Relaxed surfaces of SbPd6Ag5 (Pmmm)

Miller indices refer to the conventional cell with roughly a = 4.1 Å, b = 4.1 Å, c = 11.8 Å. A slab's termination, or an adsorbate's site, needn't be the most stable one. Unless it was free, the lattice is the bulk crystal's, which may come from another functional.

A (113) slab (25 Ag, 30 Pd and 5 Sb atoms), relaxed in r2SCAN:
60
Lattice="5.7802 0 0 -2.7963 14.5548 0 0 0 23.762" pbc="T T F"
Ag -0.027 3.078 7.208
Ag 2.868 3.09 7.206
Ag 1.443 5.546 7.242
Pd 2.913 12.867 7.176
Pd 1.407 0.644 7.263
Pd 4.29 0.655 7.266
Pd 4.331 5.553 7.334
Ag 0.002 8.049 7.278
Ag 2.911 8.029 7.252
Pd -1.435 10.501 7.345
Pd 1.481 10.49 7.335
Sb 0.031 12.869 7.296
Ag -0.042 1.373 9.546
Pd 1.411 3.831 9.542
Pd -1.427 13.469 9.515
Pd 1.492 13.478 9.517
Ag 2.847 1.386 9.554
Ag 4.312 3.826 9.564
Ag -0.002 6.292 9.588
Ag 2.876 6.305 9.59
Pd -1.445 8.737 9.61
Pd 1.465 8.732 9.597
Pd 0.03 11.103 9.591
Sb 2.904 11.135 9.554
Pd -1.431 11.769 11.844
Pd 1.473 11.78 11.848
Ag 0.028 14.205 11.846
Ag 1.398 2.113 11.881
Pd 4.288 2.113 11.881
Ag -0.028 4.576 11.916
Ag 2.855 4.56 11.889
Pd 1.431 7.012 11.917
Pd 4.307 7.002 11.914
Sb 0 9.391 11.881
Pd 2.89 9.391 11.881
Ag 2.926 14.222 11.873
Pd 1.385 0.395 14.22
Ag 4.264 0.4 14.198
Ag -0.05 2.841 14.208
Ag 2.838 2.854 14.216
Pd 1.427 5.312 14.247
Pd 4.289 5.303 14.244
Sb 2.876 7.646 14.208
Pd -0.03 7.678 14.171
Pd -1.465 10.05 14.165
Pd 1.445 10.044 14.152
Ag 0.002 12.489 14.174
Ag 2.905 12.477 14.172
Pd -1.481 8.291 16.427
Pd 1.435 8.28 16.417
Pd 1.45 13.228 16.428
Pd 1.389 3.582 16.499
Pd 4.286 3.571 16.496
Sb -0.031 5.912 16.466
Ag -0.002 10.732 16.484
Ag 2.869 10.752 16.51
Ag -1.443 13.236 16.52
Ag -0.071 1.136 16.556
Ag 2.823 1.149 16.554
Pd 2.867 5.914 16.586

A (001) slab (5 Ag, 6 Pd and 1 Sb atoms), relaxed in r2SCAN with the first 4 atoms held:
12
Lattice="4.065 0 0 0 4.1093 0 0 0 24.1108" pbc="T T F"
Sb 0 0 11.065
Pd 2.033 2.055 11.065
Pd 2.033 0 12.949
Pd 0 2.055 12.956
Ag 0 0 7.222
Ag 2.033 2.055 7.265
Pd 2.033 0 9.182
Pd 0 2.055 9.178
Ag 0 0 14.936
Ag 2.033 2.055 14.926
Pd 2.033 0 16.82
Ag 0 2.055 16.958

A (112) slab (40 Ag, 48 Pd and 8 Sb atoms), relaxed in r2SCAN:
96
Lattice="5.7802 0 0 0.1251 26.0834 0 0 0 24.7625" pbc="T T F"
Ag 4.289 4.478 7.209
Pd 1.399 4.429 7.311
Ag 2.836 2.06 7.579
Ag 5.716 2.077 7.571
Ag 2.906 15.221 7.769
Ag 5.763 15.227 7.76
Pd 1.489 25.809 8.053
Pd 4.399 25.786 8.053
Pd 4.328 12.85 8.186
Pd 1.435 12.88 8.185
Pd 2.912 23.518 8.365
Pd 2.846 10.575 8.461
Sb 5.832 23.523 8.487
Sb 5.765 10.595 8.59
Pd 1.422 8.286 9.015
Pd 4.308 8.316 9.038
Pd 1.493 21.257 9.064
Pd 4.363 21.291 9.083
Ag 2.857 5.84 9.216
Ag 5.729 5.84 9.224
Ag 2.924 18.803 9.268
Ag 5.779 18.816 9.288
Pd 4.274 3.337 9.716
Ag 1.392 3.317 9.763
Ag 1.456 16.432 9.838
Pd 4.335 16.423 9.849
Ag 2.821 0.852 10.158
Ag 5.705 0.874 10.161
Ag 2.884 13.965 10.314
Ag 5.77 13.983 10.315
Pd 1.489 24.502 10.582
Pd 4.369 24.472 10.576
Pd 1.433 11.524 10.696
Pd 4.3 11.493 10.692
Sb 2.843 9.231 11.115
Sb 2.908 22.269 11.132
Pd 5.784 9.181 11.232
Pd 5.848 22.184 11.252
Pd 1.395 6.794 11.43
Pd 4.287 6.838 11.455
Pd 1.46 19.781 11.467
Pd 4.343 19.827 11.499
Ag 5.711 4.448 11.886
Ag 2.836 4.466 11.901
Ag 2.897 17.495 12.033
Ag 5.775 17.48 12.014
Pd 1.368 2.032 12.296
Ag 4.254 2.038 12.286
Pd 1.428 15.086 12.466
Ag 4.322 15.08 12.477
Ag 2.926 25.722 12.749
Ag 5.804 25.707 12.729
Ag 2.866 12.67 12.877
Ag 5.74 12.652 12.862
Pd 1.402 10.324 13.332
Pd 4.289 10.28 13.307
Pd 1.462 23.42 13.295
Pd 4.359 23.374 13.263
Pd 2.793 7.937 13.53
Pd 2.853 21.018 13.51
Sb 5.733 7.887 13.648
Sb 5.793 20.933 13.63
Pd 1.364 5.594 14.067
Pd 4.276 5.625 14.07
Pd 1.432 18.7 14.18
Pd 4.333 18.729 14.186
Ag 2.807 3.135 14.447
Ag 5.692 3.153 14.449
Ag 2.872 16.244 14.602
Ag 5.755 16.266 14.605
Ag 1.341 0.686 14.924
Pd 4.242 0.695 14.913
Ag 1.404 13.801 15
Pd 4.303 13.781 15.047
Ag 2.847 11.278 15.539
Ag 5.719 11.278 15.546
Ag 2.923 24.385 15.474
Ag 5.777 24.398 15.495
Pd 1.374 8.832 15.748
Pd 4.269 8.802 15.724
Pd 1.429 21.944 15.699
Pd 4.338 21.91 15.68
Sb 2.812 6.523 16.173
Pd 5.73 6.543 16.302
Sb 2.869 19.678 16.276
Pd 5.789 19.684 16.398
Pd 1.361 4.238 16.578
Pd 4.248 4.268 16.576
Pd 1.432 17.392 16.71
Pd 4.303 17.416 16.71
Ag 2.813 1.891 17.002
Ag 5.671 1.897 16.994
Ag 2.861 15.041 17.192
Ag 5.741 15.058 17.183
Pd 1.397 12.689 17.452
Ag 4.288 12.64 17.553
